Relaxed structures from a DFT study of C on N's site next to Li on Al's site in AlN (P63mc)

They can include metastable forms and reference structures, such as a clean host or a free molecule. Learned potentials proposed many of the starting structures, and made any amorphous part.

A periodic cell (Al149CLiN149, charge -1), relaxed in DD-r2SCAN (23.6% exact exchange):
300
Lattice="15.468 0 0 -7.734 13.3956 0 0 0 14.8518" pbc="T T T"
Al 0 1.787 0.001
Al 3.092 1.791 0.007
Al 6.188 1.791 0.007
Al 9.28 1.786 0.001
Al 12.374 1.786 0
Al -1.546 4.466 0.001
Al 1.55 4.468 0.005
Al 4.64 4.456 0.045
Al 7.73 4.467 0.004
Al 10.826 4.465 0.001
Al -3.094 7.143 0
Al 0.002 7.142 0.007
Al 3.083 7.149 0.045
Al 6.195 7.149 0.045
Al 9.277 7.141 0.006
Al -4.643 9.823 0.003
Al -1.546 9.823 0.003
Al 1.55 9.822 0.007
Al 4.64 9.818 0.005
Al 7.729 9.822 0.007
Al -6.189 12.503 0.001
Al -3.094 12.505 0.003
Al 0 12.503 0.001
Al 3.093 12.501 0.001
Al 6.186 12.501 0.001
N -0.006 1.784 1.892
N 3.077 1.763 1.893
N 6.203 1.762 1.892
N 9.286 1.783 1.892
N 12.374 1.785 1.891
N 4.641 4.338 1.883
N -1.551 4.462 1.892
N 1.536 4.46 1.893
N 7.745 4.459 1.892
N 10.832 4.461 1.892
N -3.094 7.144 1.889
N -0.031 7.143 1.891
N 9.311 7.142 1.891
N 2.98 7.208 1.881
N 6.299 7.206 1.882
N -4.639 9.825 1.892
N -1.551 9.826 1.892
N 1.532 9.85 1.892
N 4.64 9.833 1.894
N 7.746 9.849 1.893
N -6.188 12.503 1.89
N -3.094 12.501 1.892
N 0 12.503 1.89
N 3.094 12.507 1.892
N 6.186 12.507 1.892
Li 4.639 6.253 2.145
Al 1.541 0.889 2.474
Al 4.64 0.899 2.468
Al 7.739 0.888 2.474
Al 10.829 0.893 2.475
Al 13.919 0.893 2.475
Al 0.001 3.573 2.475
Al 3.103 3.572 2.464
Al 6.179 3.571 2.463
Al 9.281 3.572 2.474
Al 12.374 3.569 2.475
Al -1.555 6.249 2.474
Al 10.834 6.249 2.474
Al 1.547 6.261 2.464
Al 7.733 6.259 2.463
Al -3.095 8.929 2.472
Al 0.003 8.928 2.468
Al 3.085 8.922 2.466
Al 6.193 8.92 2.465
Al 9.276 8.928 2.468
Al -4.642 11.611 2.472
Al -1.546 11.611 2.472
Al 1.545 11.616 2.474
Al 4.64 11.606 2.475
Al 7.735 11.615 2.475
N 1.537 0.884 4.369
N 4.64 0.887 4.367
N 7.745 0.883 4.368
N 10.831 0.893 4.368
N 13.918 0.893 4.368
N 3.07 3.537 4.368
N 6.218 3.531 4.366
N -0.007 3.567 4.369
N 9.29 3.566 4.368
N 12.375 3.568 4.368
N -1.565 6.247 4.368
N 1.486 6.248 4.366
N 7.794 6.244 4.365
N 10.844 6.246 4.368
N -3.095 8.931 4.367
N -0.009 8.935 4.368
N 9.287 8.934 4.367
N 3.067 8.975 4.368
N 6.209 8.967 4.368
N -4.641 11.61 4.367
N -1.548 11.611 4.367
N 1.542 11.625 4.368
N 4.64 11.614 4.369
N 7.737 11.623 4.369
C 4.631 6.267 4.582
Al -0.003 1.785 4.949
Al 3.083 1.766 4.946
Al 6.199 1.763 4.946
Al 9.284 1.784 4.949
Al 4.648 4.347 4.926
Al -1.549 4.463 4.949
Al 1.544 4.466 4.942
Al 7.74 4.462 4.942
Al 10.831 4.463 4.949
Al -0.032 7.147 4.947
Al 9.311 7.146 4.947
Al 2.976 7.203 4.928
Al 6.302 7.192 4.927
Al -4.639 9.826 4.948
Al -1.551 9.826 4.948
Al 1.53 9.846 4.947
Al 4.639 9.82 4.942
Al 7.747 9.843 4.946
Al -3.095 12.501 4.948
Al 3.094 12.503 4.949
Al 6.186 12.503 4.949
Al 12.374 1.785 4.951
Al -3.094 7.145 4.952
Al -6.188 12.503 4.952
Al -0.001 12.503 4.952
N -0.001 1.785 6.843
N 3.092 1.781 6.841
N 6.188 1.78 6.842
N 9.281 1.784 6.843
N 12.374 1.786 6.843
N -1.549 4.465 6.843
N 1.543 4.465 6.839
N 4.641 4.456 6.83
N 7.737 4.464 6.839
N 10.829 4.465 6.843
N -3.095 7.147 6.845
N -0.01 7.148 6.843
N 6.199 7.15 6.834
N 9.288 7.147 6.842
N 3.077 7.153 6.837
N -4.639 9.825 6.842
N -1.551 9.826 6.842
N 1.539 9.83 6.842
N 4.639 9.825 6.839
N 7.739 9.828 6.842
N -6.186 12.502 6.845
N -3.095 12.501 6.841
N -0.003 12.503 6.845
N 3.092 12.503 6.843
N 6.187 12.503 6.843
Al 1.545 0.892 7.427
Al 4.64 0.892 7.424
Al 7.735 0.892 7.427
Al 10.827 0.893 7.426
Al 13.921 0.893 7.426
Al -0.002 3.572 7.423
Al 3.087 3.57 7.418
Al 6.193 3.569 7.419
Al 9.282 3.571 7.423
Al 12.374 3.572 7.426
Al 1.537 6.25 7.422
Al 7.741 6.248 7.421
Al -1.551 6.251 7.428
Al 4.638 6.255 7.4
Al 10.829 6.251 7.427
Al -3.095 8.932 7.427
Al -0.004 8.933 7.425
Al 3.09 8.939 7.421
Al 6.187 8.937 7.419
Al 9.282 8.932 7.425
Al -4.64 11.61 7.427
Al -1.549 11.61 7.427
Al 1.545 11.612 7.427
Al 4.64 11.61 7.422
Al 7.734 11.611 7.427
N 1.546 0.893 9.317
N 4.64 0.893 9.315
N 7.734 0.894 9.317
N 10.827 0.893 9.317
N 13.92 0.893 9.317
N -0.001 3.572 9.314
N 3.094 3.573 9.309
N 6.186 3.573 9.31
N 9.281 3.572 9.314
N 12.374 3.572 9.317
N -1.549 6.251 9.318
N 1.544 6.252 9.312
N 4.639 6.252 9.295
N 7.734 6.252 9.311
N 10.827 6.251 9.317
N -3.095 8.931 9.318
N -0.002 8.932 9.316
N 3.092 8.932 9.312
N 6.187 8.931 9.31
N 9.281 8.931 9.315
N -4.641 11.61 9.318
N -1.548 11.61 9.318
N 1.546 11.611 9.317
N 4.64 11.61 9.314
N 7.733 11.61 9.317
Al -0.001 1.787 9.901
Al 3.094 1.788 9.9
Al 6.186 1.788 9.9
Al 9.28 1.787 9.902
Al 12.374 1.786 9.902
Al -1.547 4.465 9.902
Al 1.547 4.466 9.898
Al 4.64 4.471 9.897
Al 7.733 4.466 9.898
Al 10.826 4.465 9.902
Al -3.095 7.145 9.903
Al 0 7.145 9.901
Al 3.096 7.143 9.897
Al 6.183 7.143 9.897
Al 9.279 7.145 9.901
Al -4.642 9.824 9.903
Al -1.547 9.824 9.903
Al 1.546 9.823 9.901
Al 4.64 9.823 9.898
Al 7.733 9.822 9.9
Al -6.188 12.503 9.902
Al -3.095 12.504 9.903
Al -0.001 12.503 9.903
Al 3.094 12.502 9.902
Al 6.186 12.502 9.901
N -0.001 1.786 11.791
N 3.093 1.787 11.788
N 6.186 1.787 11.788
N 9.281 1.786 11.79
N 12.374 1.786 11.792
N -1.547 4.465 11.791
N 1.546 4.465 11.785
N 4.64 4.47 11.786
N 7.734 4.465 11.784
N 10.827 4.465 11.79
N -3.094 7.145 11.791
N -0.001 7.145 11.788
N 3.096 7.142 11.786
N 6.183 7.142 11.786
N 9.28 7.145 11.788
N -4.642 9.824 11.793
N -1.547 9.824 11.793
N 1.546 9.823 11.788
N 4.64 9.824 11.785
N 7.733 9.823 11.788
N -6.188 12.503 11.791
N -3.094 12.504 11.793
N -0.001 12.503 11.791
N 3.094 12.503 11.791
N 6.186 12.503 11.791
Al 1.547 0.895 12.378
Al 4.64 0.897 12.38
Al 7.732 0.895 12.377
Al 10.827 0.892 12.378
Al 13.921 0.892 12.378
Al 0.002 3.574 12.378
Al 3.095 3.576 12.38
Al 6.185 3.576 12.379
Al 9.278 3.574 12.378
Al 12.374 3.573 12.378
Al -1.546 6.252 12.378
Al 1.55 6.251 12.379
Al 4.639 6.252 12.405
Al 7.729 6.251 12.379
Al 10.825 6.252 12.377
Al -3.095 8.93 12.379
Al 0.002 8.929 12.38
Al 3.095 8.927 12.379
Al 6.184 8.927 12.379
Al 9.277 8.929 12.38
Al -4.642 11.61 12.379
Al -1.547 11.61 12.379
Al 1.547 11.608 12.378
Al 4.64 11.606 12.379
Al 7.733 11.608 12.378
N 1.545 0.892 14.265
N 4.64 0.894 14.268
N 7.735 0.892 14.264
N 10.828 0.893 14.267
N 13.92 0.893 14.267
N -0.002 3.571 14.266
N 3.087 3.57 14.259
N 6.193 3.57 14.259
N 9.283 3.571 14.266
N 12.374 3.571 14.267
N 1.54 6.248 14.258
N 7.739 6.247 14.258
N -1.549 6.25 14.264
N 4.64 6.252 14.293
N 10.829 6.25 14.264
N -3.094 8.931 14.268
N -0.001 8.931 14.268
N 3.093 8.937 14.258
N 6.186 8.937 14.259
N 9.28 8.93 14.268
N -4.641 11.61 14.268
N -1.548 11.61 14.268
N 1.546 11.612 14.265
N 4.64 11.611 14.267
N 7.733 11.611 14.265

A periodic cell (Al149CLiN149, charge -2, net moment 1 μB), relaxed in DD-r2SCAN (23.6% exact exchange):
300
Lattice="15.468 0 0 -7.734 13.3956 0 0 0 14.8518" pbc="T T T"
Al 0.001 1.788 0.002
Al 3.093 1.797 0.007
Al 6.185 1.797 0.007
Al 9.277 1.788 0.002
Al 12.373 1.786 0.001
Al -1.545 4.466 0.002
Al 1.554 4.47 0.002
Al 4.639 4.466 0.041
Al 7.724 4.47 0.002
Al 10.823 4.466 0.002
Al -3.095 7.142 0.002
Al 0.008 7.14 0.007
Al 3.093 7.144 0.041
Al 6.185 7.144 0.041
Al 9.27 7.14 0.007
Al -4.645 9.822 0.004
Al -1.545 9.822 0.004
Al 1.555 9.818 0.007
Al 4.639 9.814 0.002
Al 7.723 9.818 0.007
Al -6.19 12.504 0.002
Al -3.095 12.507 0.004
Al 0 12.504 0.002
Al 3.093 12.5 0.002
Al 6.185 12.5 0.002
N -0.007 1.785 1.893
N 3.075 1.761 1.89
N 6.203 1.761 1.89
N 9.285 1.785 1.893
N 12.373 1.786 1.892
N 4.639 4.326 1.858
N -1.552 4.462 1.893
N 1.537 4.46 1.889
N 7.741 4.46 1.889
N 10.83 4.462 1.893
N -3.095 7.144 1.89
N -0.032 7.142 1.89
N 9.31 7.142 1.89
N 2.972 7.214 1.857
N 6.306 7.214 1.857
N -4.639 9.825 1.892
N -1.551 9.825 1.892
N 4.639 9.834 1.889
N 1.532 9.852 1.89
N 7.746 9.851 1.89
N -6.189 12.503 1.89
N -3.095 12.5 1.892
N -0.001 12.503 1.89
N 3.094 12.508 1.893
N 6.185 12.508 1.893
Li 4.639 6.252 2.36
Al 1.542 0.89 2.476
Al 4.639 0.902 2.469
Al 7.736 0.891 2.476
Al 10.827 0.894 2.477
Al 13.919 0.894 2.477
Al 0.005 3.576 2.476
Al 3.111 3.578 2.468
Al 6.167 3.578 2.468
Al 9.273 3.576 2.476
Al 12.373 3.571 2.477
Al -1.552 6.25 2.476
Al 1.56 6.266 2.468
Al 7.718 6.265 2.468
Al 10.83 6.25 2.476
Al -3.095 8.929 2.473
Al 0.006 8.926 2.469
Al 3.087 8.911 2.468
Al 6.191 8.911 2.468
Al 9.272 8.926 2.469
Al -4.643 11.611 2.473
Al -1.547 11.611 2.473
Al 1.545 11.614 2.476
Al 4.639 11.602 2.476
Al 7.734 11.614 2.476
N 1.536 0.881 4.369
N 4.639 0.882 4.367
N 7.743 0.881 4.369
N 10.828 0.895 4.369
N 13.918 0.895 4.369
N 3.067 3.525 4.367
N 6.212 3.525 4.367
N -0.007 3.569 4.37
N 9.285 3.569 4.37
N 12.373 3.57 4.369
N -1.564 6.249 4.369
N 10.842 6.249 4.369
N 1.492 6.253 4.367
N 7.786 6.253 4.367
N -3.095 8.931 4.368
N -0.011 8.936 4.367
N 9.289 8.936 4.367
N 3.064 8.977 4.367
N 6.214 8.977 4.367
N -4.641 11.61 4.368
N -1.548 11.61 4.368
N 1.54 11.624 4.369
N 4.639 11.616 4.37
N 7.738 11.624 4.369
C 4.639 6.251 4.544
Al -0.001 1.787 4.948
Al 3.085 1.77 4.946
Al 6.194 1.77 4.946
Al 9.279 1.787 4.948
Al 4.639 4.407 4.925
Al -1.547 4.465 4.948
Al 1.557 4.472 4.938
Al 7.721 4.472 4.938
Al 10.825 4.465 4.948
Al -0.019 7.146 4.946
Al 9.297 7.146 4.946
Al 3.042 7.174 4.925
Al 6.236 7.174 4.924
Al -4.64 9.825 4.948
Al -1.55 9.825 4.948
Al 1.535 9.838 4.946
Al 4.639 9.811 4.938
Al 7.743 9.838 4.946
Al -3.095 12.501 4.948
Al 3.093 12.502 4.948
Al 6.185 12.502 4.948
Al 12.373 1.786 4.95
Al -3.095 7.145 4.952
Al -6.188 12.503 4.952
Al -0.002 12.503 4.952
N -0.003 1.784 6.843
N 3.088 1.772 6.843
N 6.19 1.772 6.843
N 9.281 1.784 6.843
N 12.373 1.786 6.844
N -1.551 4.465 6.843
N 1.543 4.464 6.84
N 7.736 4.464 6.84
N 10.829 4.465 6.843
N -3.095 7.147 6.846
N -0.015 7.148 6.843
N 9.293 7.148 6.843
N -4.638 9.826 6.842
N -1.552 9.826 6.842
N 1.535 9.834 6.843
N 4.639 9.827 6.84
N 7.743 9.834 6.843
N -6.187 12.502 6.846
N -3.095 12.499 6.843
N -0.003 12.502 6.846
N 3.091 12.505 6.843
N 6.187 12.505 6.843
N 4.639 4.427 6.854
N 3.059 7.164 6.854
N 6.219 7.164 6.854
Al 4.639 6.251 7.339
Al 1.545 0.891 7.426
Al 4.639 0.892 7.423
Al 7.733 0.891 7.426
Al 10.826 0.893 7.425
Al 13.92 0.893 7.425
Al 0.001 3.574 7.419
Al 3.091 3.566 7.417
Al 6.187 3.566 7.417
Al 9.277 3.574 7.419
Al 12.373 3.573 7.425
Al -1.55 6.252 7.426
Al 1.54 6.253 7.417
Al 7.738 6.253 7.417
Al 10.828 6.252 7.426
Al -3.095 8.931 7.426
Al -0.003 8.931 7.423
Al 3.088 8.935 7.417
Al 6.19 8.935 7.417
Al 9.281 8.931 7.423
Al -4.641 11.609 7.426
Al -1.549 11.609 7.426
Al 1.544 11.611 7.426
Al 4.639 11.607 7.419
Al 7.734 11.611 7.426
N 1.543 0.891 9.317
N 4.639 0.89 9.315
N 7.735 0.891 9.317
N 10.827 0.894 9.317
N 13.919 0.894 9.317
N -0.005 3.57 9.312
N 3.086 3.567 9.312
N 6.192 3.567 9.312
N 9.283 3.57 9.312
N 12.373 3.571 9.317
N 1.538 6.249 9.312
N 7.74 6.249 9.312
N -1.551 6.251 9.317
N 4.639 6.251 9.272
N 10.829 6.251 9.317
N -3.095 8.931 9.319
N -0.004 8.932 9.315
N 3.091 8.938 9.312
N 6.188 8.938 9.312
N 9.282 8.932 9.315
N -4.641 11.609 9.319
N -1.549 11.609 9.319
N 1.545 11.612 9.317
N 4.639 11.614 9.312
N 7.733 11.612 9.317
Al -0.001 1.787 9.9
Al 3.093 1.788 9.898
Al 6.186 1.788 9.898
Al 9.279 1.787 9.9
Al 12.373 1.786 9.902
Al -1.547 4.465 9.9
Al 1.545 4.465 9.893
Al 4.639 4.474 9.874
Al 7.733 4.465 9.893
Al 10.825 4.465 9.9
Al -3.095 7.144 9.903
Al 0 7.144 9.898
Al 3.099 7.14 9.874
Al 6.179 7.14 9.874
Al 9.278 7.144 9.898
Al -4.643 9.823 9.903
Al -1.547 9.823 9.903
Al 1.547 9.823 9.898
Al 4.639 9.824 9.893
Al 7.731 9.823 9.898
Al -6.189 12.503 9.902
Al -3.095 12.504 9.903
Al -0.001 12.503 9.902
Al 3.093 12.502 9.9
Al 6.185 12.502 9.9
N -0.002 1.786 11.79
N 3.093 1.784 11.786
N 6.186 1.784 11.786
N 9.28 1.786 11.79
N 12.373 1.786 11.792
N -1.548 4.465 11.79
N 1.543 4.464 11.779
N 4.639 4.468 11.768
N 7.735 4.464 11.779
N 10.827 4.465 11.79
N -3.095 7.145 11.792
N -0.003 7.146 11.786
N 3.095 7.143 11.768
N 6.184 7.143 11.768
N 9.281 7.146 11.786
N -4.642 9.824 11.793
N -1.548 9.824 11.793
N 1.543 9.824 11.786
N 4.639 9.827 11.779
N 7.735 9.824 11.786
N -6.188 12.503 11.792
N -3.095 12.503 11.793
N -0.001 12.503 11.792
N 3.093 12.503 11.79
N 6.185 12.503 11.79
Al 1.548 0.896 12.378
Al 4.639 0.897 12.379
Al 7.731 0.896 12.378
Al 10.825 0.893 12.378
Al 13.921 0.893 12.378
Al 0.003 3.575 12.378
Al 3.096 3.578 12.37
Al 6.182 3.578 12.37
Al 9.275 3.575 12.378
Al 12.373 3.574 12.378
Al -1.545 6.252 12.378
Al 1.552 6.252 12.37
Al 4.639 6.252 12.384
Al 7.726 6.252 12.37
Al 10.823 6.252 12.378
Al -3.095 8.93 12.379
Al 0.002 8.929 12.379
Al 3.095 8.924 12.37
Al 6.183 8.924 12.37
Al 9.276 8.929 12.379
Al -4.642 11.61 12.379
Al -1.548 11.61 12.38
Al 1.547 11.607 12.378
Al 4.639 11.605 12.378
Al 7.732 11.607 12.378
N 3.085 3.57 14.247
N 6.193 3.57 14.247
N 1.54 6.246 14.247
N 7.738 6.246 14.247
N 3.094 8.938 14.246
N 6.184 8.938 14.247
N 1.544 0.893 14.264
N 4.639 0.894 14.266
N 7.734 0.893 14.264
N 10.826 0.893 14.267
N 13.92 0.893 14.267
N -0.004 3.571 14.265
N 9.282 3.571 14.265
N 12.373 3.572 14.267
N -1.55 6.251 14.264
N 4.639 6.252 14.262
N 10.828 6.251 14.264
N -3.095 8.931 14.268
N -0.001 8.93 14.266
N 9.279 8.93 14.266
N -4.642 11.61 14.268
N -1.548 11.61 14.268
N 1.546 11.611 14.264
N 4.639 11.612 14.265
N 7.733 11.611 14.264

A periodic cell (Al149CLiN149, charge -3), relaxed in DD-r2SCAN (23.6% exact exchange):
300
Lattice="15.468 0 0 -7.734 13.3956 0 0 0 14.8518" pbc="T T T"
Al 0.002 1.789 0.002
Al 3.094 1.802 0.004
Al 6.184 1.802 0.004
Al 9.276 1.789 0.002
Al 12.373 1.786 0.002
Al -1.544 4.466 0.003
Al 4.639 4.476 0.036
Al 10.822 4.466 0.003
Al -3.095 7.142 0.002
Al 0.013 7.138 0.004
Al 3.101 7.139 0.036
Al 6.177 7.139 0.036
Al 9.265 7.138 0.004
Al -4.646 9.821 0.005
Al -1.544 9.821 0.005
Al 1.558 9.814 0.004
Al 7.72 9.814 0.004
Al -6.191 12.504 0.002
Al -3.095 12.508 0.005
Al 0.001 12.504 0.002
Al 3.093 12.499 0.002
Al 6.185 12.499 0.002
N 4.639 4.323 1.844
N 2.969 7.216 1.844
N 6.309 7.216 1.844
N -0.007 1.785 1.892
N 3.074 1.76 1.886
N 6.204 1.76 1.886
N 9.285 1.785 1.892
N 12.373 1.786 1.892
N -1.552 4.461 1.892
N 1.536 4.46 1.881
N 7.742 4.46 1.881
N 10.83 4.461 1.892
N -3.095 7.144 1.89
N -0.033 7.142 1.886
N 9.311 7.142 1.886
N -4.639 9.825 1.892
N -1.551 9.825 1.892
N 4.639 9.834 1.881
N 1.531 9.852 1.886
N 7.747 9.853 1.886
N -6.189 12.503 1.89
N -3.095 12.5 1.892
N -0.001 12.503 1.89
N 3.094 12.509 1.892
N 6.184 12.509 1.892
Al 1.544 0.892 2.476
Al 4.639 0.906 2.468
Al 7.734 0.892 2.476
Al 10.827 0.893 2.478
Al 13.92 0.893 2.478
Al 0.009 3.578 2.477
Al 3.116 3.583 2.466
Al 6.162 3.583 2.466
Al 9.269 3.578 2.477
Al 12.373 3.572 2.478
Al -1.55 6.251 2.476
Al 1.566 6.267 2.466
Li 4.639 6.251 2.548
Al 7.712 6.267 2.466
Al 10.828 6.251 2.476
Al -3.095 8.928 2.474
Al 0.009 8.924 2.468
Al 3.09 8.905 2.466
Al 6.188 8.905 2.466
Al 9.269 8.924 2.468
Al -4.644 11.611 2.474
Al -1.546 11.611 2.474
Al 1.545 11.612 2.476
Al 4.639 11.598 2.476
Al 7.733 11.612 2.476
N 1.535 0.88 4.368
N 4.639 0.881 4.366
N 7.743 0.88 4.368
N 10.828 0.895 4.369
N 13.918 0.894 4.369
N 3.063 3.521 4.358
N 6.215 3.521 4.358
N -0.006 3.57 4.369
N 9.284 3.57 4.369
N 12.373 3.57 4.369
N -1.565 6.249 4.368
N 10.843 6.249 4.368
N 1.486 6.252 4.358
N 7.792 6.252 4.358
N -3.095 8.931 4.368
N -0.012 8.937 4.366
N 9.29 8.937 4.366
N 3.062 8.981 4.358
N 6.216 8.981 4.358
N -4.641 11.609 4.368
N -1.549 11.609 4.368
N 1.539 11.625 4.368
N 4.639 11.615 4.369
N 7.739 11.625 4.368
C 4.639 6.251 4.712
Al 0.001 1.789 4.948
Al 3.085 1.774 4.947
Al 6.193 1.774 4.947
Al 9.277 1.789 4.948
Al 4.639 4.421 4.927
Al -1.545 4.466 4.948
Al 1.567 4.478 4.937
Al 7.711 4.478 4.937
Al 10.823 4.466 4.948
Al -0.015 7.144 4.947
Al 9.293 7.144 4.947
Al 3.054 7.167 4.927
Al 6.224 7.167 4.927
Al -4.641 9.824 4.948
Al -1.549 9.824 4.948
Al 1.539 9.836 4.947
Al 4.639 9.799 4.937
Al 7.739 9.836 4.947
Al -3.095 12.502 4.948
Al 3.093 12.499 4.948
Al 6.185 12.499 4.948
Al 12.373 1.786 4.95
Al -3.095 7.144 4.952
Al -6.189 12.503 4.952
Al -0.001 12.503 4.952
N -0.004 1.784 6.843
N 3.081 1.76 6.843
N 6.197 1.76 6.843
N 9.282 1.784 6.843
N 12.373 1.786 6.843
N -1.552 4.464 6.843
N 1.542 4.463 6.84
N 7.736 4.463 6.839
N 10.83 4.464 6.843
N -3.095 7.147 6.845
N -0.03 7.148 6.843
N 9.308 7.148 6.843
N -4.637 9.826 6.843
N -1.553 9.826 6.843
N 1.528 9.846 6.843
N 4.639 9.828 6.839
N 7.75 9.846 6.843
N -6.187 12.502 6.845
N -3.095 12.497 6.843
N -0.003 12.502 6.845
N 3.091 12.507 6.843
N 6.187 12.507 6.843
N 4.639 4.349 6.866
Al 4.639 6.251 6.938
N 2.991 7.203 6.866
N 6.287 7.203 6.866
Al 1.543 0.889 7.426
Al 4.639 0.894 7.42
Al 7.735 0.889 7.426
Al 10.826 0.893 7.425
Al 13.92 0.893 7.425
Al 0.003 3.575 7.418
Al 3.091 3.558 7.426
Al 6.187 3.558 7.425
Al 9.275 3.575 7.417
Al 12.373 3.572 7.424
Al -1.553 6.252 7.426
Al 1.532 6.257 7.426
Al 7.746 6.257 7.425
Al 10.831 6.252 7.426
Al -3.095 8.931 7.425
Al 0 8.93 7.421
Al 3.081 8.939 7.426
Al 6.197 8.939 7.426
Al 9.278 8.93 7.42
Al -4.641 11.61 7.425
Al -1.548 11.61 7.425
Al 1.543 11.614 7.426
Al 4.639 11.604 7.418
Al 7.735 11.614 7.426
N 4.639 6.251 9.242
N 1.542 0.889 9.319
N 4.639 0.889 9.315
N 7.736 0.889 9.319
N 10.828 0.894 9.317
N 13.919 0.894 9.317
N -0.009 3.568 9.312
N 3.077 3.559 9.317
N 6.201 3.559 9.317
N 9.287 3.568 9.312
N 12.373 3.571 9.317
N 1.526 6.245 9.317
N 7.752 6.245 9.317
N -1.554 6.25 9.319
N 10.832 6.25 9.319
N -3.095 8.931 9.319
N -0.005 8.933 9.315
N 9.283 8.933 9.315
N 3.089 8.951 9.317
N 6.189 8.951 9.317
N -4.641 11.609 9.319
N -1.549 11.609 9.319
N 1.544 11.615 9.319
N 4.639 11.618 9.312
N 7.734 11.615 9.319
Al 4.639 4.499 9.83
Al 3.122 7.128 9.83
Al 6.156 7.128 9.83
Al -0.001 1.788 9.9
Al 3.093 1.789 9.899
Al 6.185 1.789 9.899
Al 9.279 1.788 9.899
Al 12.373 1.786 9.901
Al -1.547 4.465 9.899
Al 1.546 4.466 9.892
Al 7.732 4.466 9.892
Al 10.825 4.465 9.899
Al -3.095 7.144 9.903
Al 0.001 7.144 9.898
Al 9.277 7.144 9.898
Al -4.643 9.823 9.902
Al -1.546 9.823 9.902
Al 1.548 9.822 9.899
Al 4.639 9.823 9.892
Al 7.731 9.822 9.899
Al -6.189 12.503 9.904
Al -3.095 12.505 9.902
Al -0.001 12.503 9.903
Al 3.093 12.502 9.899
Al 6.185 12.502 9.9
N 4.639 4.464 11.749
N 3.091 7.145 11.749
N 6.187 7.145 11.749
N -0.003 1.786 11.79
N 3.092 1.78 11.786
N 6.186 1.78 11.786
N 9.281 1.786 11.79
N 12.373 1.786 11.792
N -1.549 4.464 11.79
N 1.54 4.462 11.778
N 7.738 4.462 11.778
N 10.827 4.464 11.79
N -3.095 7.145 11.793
N -0.007 7.147 11.786
N 9.285 7.147 11.786
N -4.641 9.824 11.793
N -1.549 9.824 11.793
N 1.54 9.827 11.786
N 4.639 9.83 11.778
N 7.738 9.827 11.786
N -6.188 12.503 11.793
N -3.095 12.501 11.793
N -0.002 12.502 11.793
N 3.093 12.504 11.79
N 6.186 12.504 11.79
Al 1.548 0.896 12.378
Al 4.639 0.898 12.378
Al 7.73 0.896 12.378
Al 10.825 0.892 12.378
Al 13.921 0.892 12.378
Al 0.004 3.576 12.377
Al 3.101 3.582 12.359
Al 6.177 3.582 12.359
Al 9.274 3.576 12.377
Al 12.373 3.574 12.378
Al -1.544 6.252 12.378
Al 1.558 6.255 12.359
Al 4.639 6.251 12.352
Al 7.72 6.255 12.359
Al 10.822 6.252 12.378
Al -3.095 8.93 12.38
Al 0.003 8.928 12.378
Al 3.096 8.918 12.359
Al 6.182 8.918 12.359
Al 9.275 8.928 12.378
Al -4.642 11.61 12.38
Al -1.548 11.61 12.38
Al 1.547 11.606 12.378
Al 4.639 11.603 12.377
Al 7.731 11.606 12.378
N 3.085 3.571 14.237
N 6.193 3.571 14.237
N 1.54 6.246 14.237
N 7.738 6.246 14.237
N 4.639 6.251 14.236
N 3.094 8.938 14.237
N 6.184 8.938 14.237
N 1.544 0.892 14.264
N 4.639 0.893 14.265
N 7.734 0.892 14.264
N 10.827 0.893 14.267
N 13.919 0.893 14.267
N -0.005 3.57 14.264
N 9.283 3.57 14.264
N 12.373 3.572 14.267
N -1.55 6.25 14.264
N 10.828 6.25 14.264
N -3.095 8.931 14.268
N -0.001 8.931 14.265
N 9.279 8.931 14.265
N -4.641 11.609 14.268
N -1.549 11.609 14.268
N 1.546 11.612 14.264
N 4.639 11.614 14.264
N 7.732 11.612 14.264
Al 1.557 4.472 14.847
Al 7.721 4.472 14.847
Al 4.639 9.81 14.847
